Relaxed surfaces of NaTe10Hf20Al5 (P4/m)

Miller indices refer to the conventional cell with roughly a = 8.1 Å, c = 13.5 Å. A slab's termination, or an adsorbate's site, needn't be the most stable one. Unless it was free, the lattice is the bulk crystal's, which may come from another functional.

A (001) slab (10 Al, 40 Hf, 2 Na and 20 Te atoms), relaxed in r2SCAN+rVV10:
72
Lattice="8.0903 0 0 0 16.1805 0 0 0 28.3713" pbc="T T F"
Na 0 0 7.624
Te 2.424 0.806 9.528
Te 7.286 2.424 9.531
Te 4.046 4.045 9.547
Te 4.045 12.135 9.547
Te 0.804 13.757 9.531
Te 5.667 15.375 9.528
Te 0.809 5.663 9.553
Te 5.663 7.284 9.555
Te 2.428 8.896 9.555
Te 7.281 10.517 9.553
Hf 4.857 1.62 10.947
Hf 6.471 4.856 10.947
Hf 1.619 11.324 10.947
Hf 3.233 14.561 10.947
Hf 0 0 11.013
Hf 1.62 3.235 10.953
Hf 3.236 6.471 10.953
Hf 0 8.09 10.956
Hf 4.854 9.709 10.953
Hf 6.47 12.946 10.953
Hf 2.442 0.807 12.659
Hf 7.279 2.437 12.66
Hf 4.047 4.04 12.652
Hf 0.805 5.656 12.653
Hf 5.661 7.28 12.654
Hf 2.429 8.9 12.654
Hf 7.285 10.525 12.653
Hf 4.043 12.14 12.652
Hf 0.811 13.744 12.66
Hf 5.648 15.374 12.659
Al 0 0 14.183
Al 4.86 1.624 14.201
Al 1.624 3.23 14.184
Al 6.467 4.86 14.187
Al 3.23 6.467 14.171
Al 0 8.09 14.188
Al 4.86 9.714 14.171
Al 1.624 11.32 14.187
Al 6.467 12.95 14.184
Al 3.23 14.557 14.201
Hf 2.429 0.81 15.717
Hf 7.285 2.435 15.718
Hf 4.043 4.05 15.719
Hf 0.811 5.654 15.711
Hf 5.648 7.283 15.712
Hf 2.442 8.897 15.712
Hf 7.279 10.527 15.711
Hf 4.047 12.13 15.719
Hf 0.805 13.746 15.718
Hf 5.661 15.371 15.717
Hf 0 0 17.415
Hf 4.854 1.619 17.418
Hf 1.619 3.234 17.425
Hf 6.47 4.856 17.419
Hf 3.233 6.47 17.424
Hf 0 8.09 17.359
Hf 4.857 9.71 17.424
Hf 1.62 11.325 17.419
Hf 6.471 12.947 17.425
Hf 3.236 14.561 17.418
Te 2.428 0.806 18.816
Te 7.281 2.427 18.818
Te 4.045 4.045 18.824
Te 0.804 5.667 18.841
Te 5.667 7.284 18.843
Te 2.424 8.896 18.843
Te 7.286 10.514 18.841
Te 4.046 12.136 18.824
Te 0.809 13.753 18.818
Te 5.663 15.374 18.816
Na 0 8.09 20.747

A (310) slab (25 Al, 100 Hf, 5 Na and 50 Te atoms), relaxed in r2SCAN+rVV10:
180
Lattice="13.3713 0 0 0 25.5837 0 0 0 25.261" pbc="T T F"
Te 2.617 2.558 6.843
Te 10.754 2.558 6.843
Te 2.616 7.669 6.834
Te 10.755 7.669 6.834
Te 2.63 17.908 6.845
Te 10.741 17.908 6.845
Te 2.614 12.788 6.866
Te 10.758 12.788 6.866
Te 2.606 23.027 6.875
Te 10.765 23.027 6.875
Al 6.686 5.113 7.44
Al 6.686 10.235 7.44
Al 6.686 15.348 7.447
Al 6.686 20.463 7.424
Al 6.686 25.58 7.441
Hf 3.728 5.114 7.579
Hf 9.643 5.114 7.579
Hf 3.7 10.236 7.575
Hf 9.671 10.236 7.575
Hf 3.659 15.348 7.585
Hf 9.712 15.348 7.585
Hf 3.672 20.467 7.573
Hf 9.699 20.467 7.573
Hf 3.702 25.576 7.582
Hf 9.669 25.576 7.582
Hf 5.299 2.554 8.009
Hf 8.072 2.554 8.009
Hf 5.298 7.672 7.995
Hf 8.073 7.672 7.995
Hf 5.288 12.792 8.003
Hf 8.084 12.792 8.003
Hf 5.293 17.904 7.995
Hf 8.078 17.904 7.995
Hf 5.294 23.021 7.983
Hf 8.077 23.021 7.983
Na 0 2.511 8.605
Na 0 7.716 8.596
Te 1.92 0.015 9.902
Te 11.451 0.015 9.902
Te 1.915 5.12 9.889
Te 11.456 5.12 9.889
Te 1.915 10.217 9.889
Te 11.457 10.217 9.889
Te 1.914 15.358 9.906
Te 11.458 15.358 9.906
Te 1.93 20.462 9.909
Te 11.442 20.462 9.909
Hf 3.254 12.791 10.039
Hf 10.118 12.791 10.039
Hf 3.284 17.905 10.049
Hf 10.088 17.905 10.049
Hf 3.281 23.029 10.035
Hf 10.09 23.029 10.035
Hf 3.3 2.565 10.07
Hf 10.071 2.565 10.07
Hf 3.302 7.675 10.06
Hf 10.069 7.675 10.06
Hf 5.105 5.123 10.188
Hf 8.266 5.123 10.188
Hf 5.095 10.251 10.177
Hf 8.276 10.251 10.177
Hf 5.092 15.349 10.178
Hf 8.279 15.349 10.178
Hf 5.112 20.464 10.16
Hf 8.26 20.464 10.16
Hf 5.101 25.581 10.184
Hf 8.271 25.581 10.184
Al 6.686 2.559 10.427
Al 6.686 7.694 10.406
Al 6.686 12.804 10.404
Al 6.686 17.906 10.408
Al 6.686 23.02 10.395
Hf 3.25 0.017 12.632
Al 6.686 0.038 12.635
Hf 10.122 0.017 12.632
Te 1.858 2.569 12.635
Hf 4.995 2.575 12.648
Hf 8.376 2.575 12.648
Te 11.513 2.569 12.635
Hf 3.245 5.124 12.633
Al 6.686 5.126 12.639
Hf 10.126 5.124 12.633
Te 1.86 7.675 12.631
Hf 5.007 7.675 12.631
Hf 8.364 7.675 12.631
Te 11.511 7.675 12.631
Hf 3.245 10.226 12.628
Al 6.686 10.224 12.622
Hf 10.126 10.226 12.628
Te 1.858 12.781 12.626
Hf 4.995 12.775 12.613
Hf 8.376 12.775 12.613
Te 11.513 12.781 12.626
Hf 3.25 15.333 12.629
Al 6.686 15.312 12.626
Hf 10.122 15.333 12.629
Te 1.9 17.912 12.638
Hf 5.016 17.882 12.638
Hf 8.355 17.882 12.638
Te 11.471 17.912 12.638
Na 0 20.467 12.631
Hf 3.347 20.467 12.631
Al 6.686 20.467 12.631
Hf 10.025 20.467 12.631
Te 1.9 23.022 12.623
Te 11.471 23.022 12.623
Hf 5.016 23.052 12.623
Hf 8.355 23.052 12.623
Al 6.686 12.792 14.834
Al 6.686 2.546 14.857
Al 6.686 7.657 14.855
Al 6.686 17.914 14.866
Al 6.686 23.027 14.853
Hf 5.092 0.001 15.083
Hf 8.279 0.001 15.083
Hf 5.095 5.1 15.084
Hf 8.276 5.1 15.084
Hf 5.105 10.227 15.073
Hf 8.266 10.227 15.073
Hf 5.101 15.353 15.077
Hf 8.271 15.353 15.077
Hf 5.112 20.47 15.101
Hf 8.26 20.47 15.101
Hf 3.254 2.559 15.222
Hf 10.118 2.559 15.222
Hf 3.302 7.676 15.201
Hf 10.069 7.676 15.201
Hf 3.3 12.785 15.191
Hf 10.071 12.785 15.191
Hf 3.281 17.905 15.226
Hf 10.09 17.905 15.226
Hf 3.284 23.028 15.212
Hf 10.088 23.028 15.212
Te 1.915 5.133 15.372
Te 11.457 5.133 15.372
Te 1.915 10.23 15.372
Te 11.456 10.23 15.372
Te 1.92 15.335 15.359
Te 11.451 15.335 15.359
Te 1.93 20.472 15.352
Te 11.442 20.472 15.352
Te 1.914 25.576 15.355
Te 11.458 25.576 15.355
Na 0 7.634 16.665
Na 0 12.839 16.656
Hf 5.288 2.558 17.258
Hf 8.084 2.558 17.258
Hf 5.298 7.678 17.266
Hf 8.073 7.678 17.266
Hf 5.299 12.797 17.252
Hf 8.072 12.797 17.252
Hf 5.294 17.913 17.278
Hf 8.077 17.913 17.278
Hf 5.293 23.03 17.266
Hf 8.078 23.03 17.266
Hf 3.659 0.003 17.676
Hf 9.712 0.003 17.676
Hf 3.7 5.115 17.686
Hf 9.671 5.115 17.686
Hf 3.728 10.237 17.682
Hf 9.643 10.237 17.682
Hf 3.702 15.358 17.679
Hf 9.669 15.358 17.679
Hf 3.672 20.467 17.688
Hf 9.699 20.467 17.688
Al 6.686 0.002 17.814
Al 6.686 5.115 17.821
Al 6.686 10.237 17.821
Al 6.686 15.354 17.82
Al 6.686 20.471 17.837
Te 2.614 2.563 18.395
Te 10.758 2.563 18.395
Te 2.616 7.681 18.427
Te 10.755 7.681 18.427
Te 2.617 12.793 18.418
Te 10.754 12.793 18.418
Te 2.606 17.907 18.386
Te 10.765 17.907 18.386
Te 2.63 23.026 18.416
Te 10.741 23.026 18.416

A (122) slab (20 Al, 80 Hf, 4 Na and 40 Te atoms), relaxed in r2SCAN+rVV10 with the first 52 atoms held:
144
Lattice="15.6283 0 0 4.1881 17.5989 0 0 0 27.6394" pbc="T T F"
Te 13.606 2.339 11.615
Te 14.446 5.855 11.609
Te 15.272 9.383 11.604
Te 16.121 12.904 11.613
Te 16.962 16.421 11.607
Al 3.201 2.943 12.234
Na 11.44 4.716 12.229
Al 4.051 6.488 12.224
Al 4.877 10.003 12.241
Al 5.72 13.515 12.229
Al 6.563 17.028 12.217
Te 8.435 3.576 12.848
Te 9.275 7.093 12.842
Te 10.947 14.126 12.845
Te 7.608 0.049 12.853
Te 10.107 10.61 12.851
Hf 0.642 1.692 13.089
Hf 1.488 5.228 13.08
Hf 2.313 8.747 13.089
Hf 3.149 12.264 13.105
Hf 3.995 15.8 13.096
Hf 8.446 12.867 13.745
Hf 5.976 2.29 13.77
Hf 6.817 5.822 13.77
Hf 7.65 9.337 13.775
Hf 9.331 16.375 13.764
Hf 13.549 0.495 13.875
Hf 14.435 4.003 13.895
Hf 15.23 7.533 13.864
Hf 16.064 11.047 13.869
Hf 16.904 14.579 13.87
Hf 3.257 1.07 14.544
Hf 4.103 4.606 14.535
Hf 4.939 8.122 14.55
Hf 5.764 11.641 14.559
Hf 6.61 15.177 14.55
Te 11.933 2.744 14.795
Te 12.774 6.26 14.789
Te 13.606 9.777 14.797
Te 14.446 13.293 14.791
Te 15.272 16.821 14.786
Al 1.532 3.355 15.411
Al 2.375 6.867 15.399
Al 3.201 10.381 15.416
Na 11.44 12.154 15.411
Al 4.051 13.927 15.406
Al 4.877 17.441 15.423
Te 5.919 0.449 16.033
Te 6.759 3.965 16.027
Te 7.608 7.487 16.035
Te 8.435 11.015 16.03
Te 9.275 14.531 16.024
Hf 2.934 3.027 7.703
Hf 3.739 6.542 7.704
Hf 4.577 10.074 7.697
Hf 5.44 13.577 7.699
Hf 6.311 17.096 7.689
Te 15.806 1.812 8.101
Hf 5.861 4.179 8.129
Te 16.609 5.339 8.125
Hf 6.693 7.693 8.128
Te 17.449 8.865 8.112
Hf 7.534 11.241 8.112
Te 18.279 12.395 8.129
Te 19.15 15.901 8.107
Hf 5.099 0.705 8.161
Hf 8.426 14.673 8.17
Te 10.317 10.56 8.33
Te 8.666 3.519 8.36
Te 9.507 7.032 8.357
Te 11.318 14.042 8.475
Te 12.145 17.566 8.461
Al 6.251 9.674 9.84
Al 7.959 16.707 9.828
Al 4.578 2.645 9.874
Al 5.399 6.15 9.859
Al 7.081 13.169 9.872
Na 14.121 15.225 9.872
Hf 2.228 1.321 10.135
Hf 3.886 8.383 10.143
Hf 4.717 11.886 10.147
Hf 5.586 15.415 10.128
Hf 3.041 4.854 10.158
Hf 8.092 5.516 10.327
Hf 8.955 9.026 10.329
Hf 7.29 2.002 10.364
Hf 9.794 12.519 10.361
Hf 10.633 16.071 10.386
Hf 15.167 0.11 10.538
Hf 15.998 3.621 10.549
Hf 16.827 7.16 10.547
Hf 17.66 10.67 10.552
Hf 18.529 14.193 10.562
Hf 4.85 0.706 11.678
Hf 5.675 4.233 11.694
Hf 6.517 7.757 11.676
Hf 7.347 11.25 11.683
Hf 8.2 14.789 11.666
Hf 17.206 12.636 15.945
Hf 14.681 2.081 15.974
Hf 15.534 5.62 15.957
Hf 16.364 9.113 15.963
Hf 18.031 16.164 15.961
Hf 4.352 2.676 17.077
Hf 5.22 6.2 17.087
Hf 6.054 9.71 17.092
Hf 6.883 13.249 17.09
Hf 7.713 16.759 17.101
Hf 12.248 0.799 17.254
Hf 13.086 4.351 17.278
Hf 13.926 7.843 17.311
Hf 14.789 11.354 17.313
Hf 15.591 14.868 17.275
Hf 1.666 1.455 17.511
Hf 2.535 4.983 17.492
Hf 3.366 8.487 17.497
Hf 4.211 12.016 17.482
Hf 5.024 15.549 17.505
Al 14.921 0.163 17.812
Na 8.759 1.644 17.767
Al 15.8 3.7 17.768
Al 16.629 7.196 17.8
Al 17.481 10.72 17.78
Al 18.303 14.224 17.766
Te 11.563 2.828 19.165
Te 14.923 16.902 19.178
Te 12.564 6.31 19.31
Te 13.374 9.838 19.283
Te 14.214 13.351 19.279
Te 3.73 0.969 19.532
Hf 14.455 2.196 19.47
Te 4.601 4.475 19.51
Hf 15.347 5.629 19.527
Te 5.432 8.005 19.527
Hf 16.188 9.177 19.512
Te 6.271 11.531 19.514
Hf 17.02 12.691 19.51
Te 7.075 15.058 19.538
Hf 17.781 16.165 19.478
Hf 1.812 3.293 19.94
Hf 2.676 6.796 19.942
Hf 3.514 10.328 19.935
Hf 4.318 13.843 19.936
Hf 5.129 17.373 19.95

A (001) slab (5 Al, 20 Hf, 1 Na and 10 Te atoms), relaxed in r2SCAN+rVV10 with the first 15 atoms held:
36
Lattice="8.0903 0 0 0 8.0903 0 0 0 26.3402" pbc="T T F"
Al 0 0 12.155
Al 4.865 1.628 12.155
Al 1.628 3.225 12.155
Al 6.462 4.865 12.155
Al 3.225 6.462 12.155
Hf 2.441 0.806 13.683
Hf 7.284 2.441 13.683
Hf 4.045 4.045 13.689
Hf 0.806 5.649 13.683
Hf 5.649 7.284 13.683
Hf 0 0 15.34
Hf 4.857 1.624 15.393
Hf 1.624 3.233 15.393
Hf 6.467 4.857 15.393
Hf 3.233 6.467 15.393
Te 2.427 0.807 7.531
Te 7.283 2.427 7.531
Te 4.045 4.045 7.529
Te 0.807 5.664 7.531
Te 5.664 7.283 7.531
Hf 0 0 8.927
Hf 4.856 1.62 8.919
Hf 1.62 3.235 8.919
Hf 6.471 4.856 8.919
Hf 3.235 6.471 8.919
Hf 2.434 0.805 10.626
Hf 7.285 2.434 10.626
Hf 4.045 4.045 10.626
Hf 0.805 5.656 10.626
Hf 5.656 7.285 10.626
Te 2.425 0.802 16.822
Te 7.288 2.425 16.822
Te 4.045 4.045 16.81
Te 0.802 5.665 16.822
Te 5.665 7.288 16.822
Na 0 0 18.694

A (100) slab (15 Al, 60 Hf, 3 Na and 30 Te atoms), relaxed in r2SCAN+rVV10 with the first 32 atoms held:
108
Lattice="8.0903 0 0 0 13.3713 0 0 0 39.2708" pbc="T T F"
Hf 1.624 3.448 16.402
Al 1.628 6.686 16.411
Hf 1.624 9.924 16.402
Te 7.286 2.045 17.209
Hf 7.284 5.157 17.194
Hf 7.284 8.214 17.194
Te 7.286 11.327 17.209
Hf 4.857 3.448 18.012
Al 4.865 6.686 18.008
Hf 4.857 9.924 18.012
Te 2.427 2.045 18.831
Hf 2.441 5.157 18.829
Hf 2.441 8.214 18.829
Te 2.427 11.327 18.831
Na 0 0 19.635
Hf 0 3.5 19.635
Al 0 6.686 19.635
Hf 0 9.871 19.635
Te 5.664 2.045 20.439
Hf 5.649 5.157 20.441
Hf 5.649 8.214 20.441
Te 5.664 11.327 20.439
Hf 3.233 3.448 21.259
Al 3.225 6.686 21.263
Hf 3.233 9.924 21.259
Te 0.804 2.045 22.062
Hf 0.806 5.157 22.077
Hf 0.806 8.214 22.077
Te 0.804 11.327 22.062
Hf 6.467 3.448 22.869
Al 6.462 6.686 22.86
Hf 6.467 9.924 22.869
Te 4.353 8.72 7.248
Hf 3.744 5.985 8.312
Hf 1.553 3.894 8.479
Hf 1.795 9.293 8.454
Te 7.029 2.444 8.614
Te 7.213 10.889 8.701
Al 1.026 6.623 8.767
Hf 6.801 8.091 9.142
Hf 6.776 5.217 9.349
Hf 4.561 3.568 9.919
Hf 4.632 9.76 9.981
Na 7.658 0.006 10.506
Te 2.309 11.264 10.517
Te 2.253 2.019 10.608
Al 4.669 6.769 10.614
Hf 2.223 5.178 11.018
Hf 2.24 8.184 11.052
Hf 7.937 3.402 11.512
Hf 7.974 9.932 11.478
Al 7.867 6.736 11.553
Te 5.567 1.946 12.275
Te 5.6 11.392 12.271
Hf 5.606 5.06 12.552
Hf 5.621 8.3 12.581
Hf 3.17 3.32 13.195
Hf 3.184 10.037 13.196
Al 3.252 6.678 13.292
Te 0.766 11.383 13.926
Te 0.752 1.977 13.955
Hf 0.777 5.119 13.954
Hf 0.781 8.249 13.957
Hf 6.442 3.338 14.785
Al 6.497 6.678 14.847
Hf 6.455 10.032 14.791
Te 4.02 1.973 15.626
Hf 4.06 5.113 15.592
Hf 4.061 8.254 15.601
Te 4.024 11.4 15.62
Te 4.07 11.398 23.645
Te 4.066 1.971 23.651
Hf 4.03 5.117 23.669
Hf 4.031 8.259 23.679
Al 1.594 6.694 24.424
Hf 1.635 3.339 24.48
Hf 1.648 10.034 24.486
Te 7.325 1.988 25.345
Hf 7.309 5.123 25.314
Hf 7.314 8.252 25.317
Te 7.338 11.394 25.316
Al 4.838 6.693 25.979
Hf 4.906 3.334 26.075
Hf 4.92 10.051 26.076
Hf 2.47 5.072 26.69
Hf 2.484 8.311 26.718
Te 2.49 1.979 26.999
Te 2.523 11.426 26.996
Al 0.224 6.636 27.718
Hf 0.116 3.439 27.793
Hf 0.153 9.969 27.759
Hf 5.85 5.187 28.219
Hf 5.867 8.193 28.253
Al 3.421 6.602 28.657
Te 5.837 11.352 28.662
Te 5.782 2.107 28.754
Na 0.433 13.365 28.764
Hf 3.458 3.611 29.29
Hf 3.529 9.804 29.352
Hf 1.314 8.154 29.922
Hf 1.289 5.281 30.129
Al 7.064 6.748 30.504
Te 0.878 2.482 30.57
Te 1.061 10.927 30.657
Hf 6.296 4.079 30.817
Hf 6.537 9.478 30.792
Hf 4.346 7.386 30.958
Te 3.737 4.652 32.023

A (211) slab (20 Al, 80 Hf, 4 Na and 40 Te atoms), relaxed in r2SCAN+rVV10 with the first 71 atoms held:
144
Lattice="15.6283 0 0 -7.2522 16.0344 0 0 0 30.6873" pbc="T T F"
Hf -3.149 12.679 11.892
Hf -0.435 14.112 12.002
Te 2.023 15.685 12.013
Te -0.356 2.227 12.382
Hf 2.109 3.792 12.407
Hf 4.83 5.223 12.489
Al 7.39 6.737 12.546
Hf 9.952 8.259 12.608
Hf -2.995 9.728 12.683
Te -0.493 11.276 12.71
Te 5.521 13.857 13.081
Hf 7.978 15.43 13.096
Hf 2.313 0.833 13.197
Al 4.877 2.346 13.262
Hf 7.445 3.857 13.287
Hf 10.164 5.298 13.392
Te -3.006 6.88 13.417
Na 0 8.164 13.597
Te 3.006 9.448 13.778
Hf 5.464 11.03 13.803
Hf 8.183 12.471 13.908
Al -4.877 13.982 13.933
Hf -2.313 15.495 13.998
Hf 7.65 0.898 14.099
Te 10.107 2.471 14.114
Te 0.493 5.052 14.485
Hf 2.995 6.6 14.512
Hf 5.676 8.069 14.587
Al 8.239 9.591 14.649
Hf -4.83 11.105 14.706
Hf -2.109 12.536 14.788
Te 0.356 14.101 14.813
Te 13.606 0.643 15.182
Hf 0.435 2.216 15.193
Hf 3.149 3.649 15.302
Al 5.72 5.176 15.344
Hf 8.292 6.703 15.385
Hf 11.005 8.136 15.495
Te -2.166 9.708 15.506
Te 3.832 12.285 15.874
Hf 6.297 13.85 15.9
Al 3.201 0.761 16.039
Hf -6.61 15.281 15.981
Hf 5.764 2.283 16.101
Hf 8.446 3.752 16.176
Te 10.947 5.3 16.202
Te 1.333 7.881 16.574
Hf 3.79 9.454 16.589
Hf 6.501 10.891 16.689
Al 9.066 12.405 16.755
Hf -3.995 13.915 16.78
Te 8.435 0.903 16.909
Hf -1.276 15.356 16.884
Na 11.44 2.188 17.09
Te -1.182 3.472 17.27
Hf 1.276 5.054 17.296
Hf 3.995 6.495 17.4
Al 6.563 8.005 17.425
Hf 9.127 9.519 17.491
Hf -3.79 10.956 17.591
Te -1.333 12.529 17.606
Hf 14.435 0.623 18.004
Te 4.681 15.11 17.977
Hf 1.488 2.093 18.079
Al 4.051 3.615 18.141
Hf 6.61 5.129 18.199
Hf 9.331 6.56 18.28
Te 11.797 8.125 18.306
Te 2.166 10.702 18.674
Hf 4.624 12.274 18.685
Hf 7.337 13.707 18.795
Te 1.095 0.313 7.049
Te 6.822 12.012 7.724
Hf 8.824 13.929 8.348
Te 4.295 7.672 8.396
Hf -4.213 15.419 8.801
Hf 6.368 9.496 9.033
Al -4.14 12.477 9.004
Te 0.697 12.896 9.217
Te 1.635 3.54 9.277
Hf 8.956 10.972 9.404
Hf -1.764 14.212 9.491
Al 8.985 8.046 9.623
Hf 3.836 5.164 9.718
Hf 6.455 6.554 9.973
Te -1.706 8.383 10.012
Hf -1.497 11.223 9.981
Na 3.602 13.863 10.043
Hf -4.287 9.735 10.081
Te 7.087 15.348 10.167
Hf 1.155 0.896 10.254
Al 6.472 3.653 10.264
Hf 3.902 2.171 10.537
Te 11.473 3.973 10.678
Hf 8.865 5.289 10.709
Hf 11.599 6.803 10.675
Te 4.63 10.967 10.846
Hf 7.082 12.544 10.977
Hf -5.838 14.005 11.149
Hf 6.485 0.907 11.288
Hf 9.151 2.424 11.35
Al -3.293 15.503 11.414
Te 2.14 6.61 11.588
Hf 4.596 8.157 11.639
Hf 7.32 9.635 11.83
Al 9.902 11.179 12.05
Al -5.689 15.226 18.607
Hf 4.127 0.736 18.862
Hf 6.824 2.157 19.063
Te 9.247 3.729 19.083
Hf 4.924 9.322 19.34
Al 7.48 10.894 19.341
Hf 2.255 7.928 19.422
Hf 10.022 12.365 19.566
Hf -2.929 13.783 19.72
Te -0.497 15.397 19.871
Hf 2.421 4.801 19.997
Hf -0.276 3.326 20.062
Te -0.054 6.226 20.051
Hf 7.522 8.005 20.138
Hf 10.256 9.346 20.446
Al 4.853 6.54 20.479
Hf 15.518 0.219 20.636
Te -2.943 10.979 20.553
Na 0.206 12.358 20.562
Te 13.041 1.707 20.685
Hf 4.853 3.555 20.747
Hf 5.53 14.826 20.781
Al 2.289 2.021 21.111
Hf 7.584 5.156 21.081
Te 10.11 6.518 21.207
Hf -4.97 15.029 21.3
Hf 3.162 10.211 21.362
Hf 5.653 11.721 21.353
Te 3.196 13.258 21.408
Hf 4.907 0.643 21.716
Al 8.11 13.501 21.771
Hf 8.115 10.474 22.051
Al 5.65 8.976 22.171
Te 7.012 2.557 22.311
Hf -4.877 12.119 22.41
Hf 8.132 7.661 22.906
Te -2.791 14.096 22.938
Te 10.342 9.575 23.631
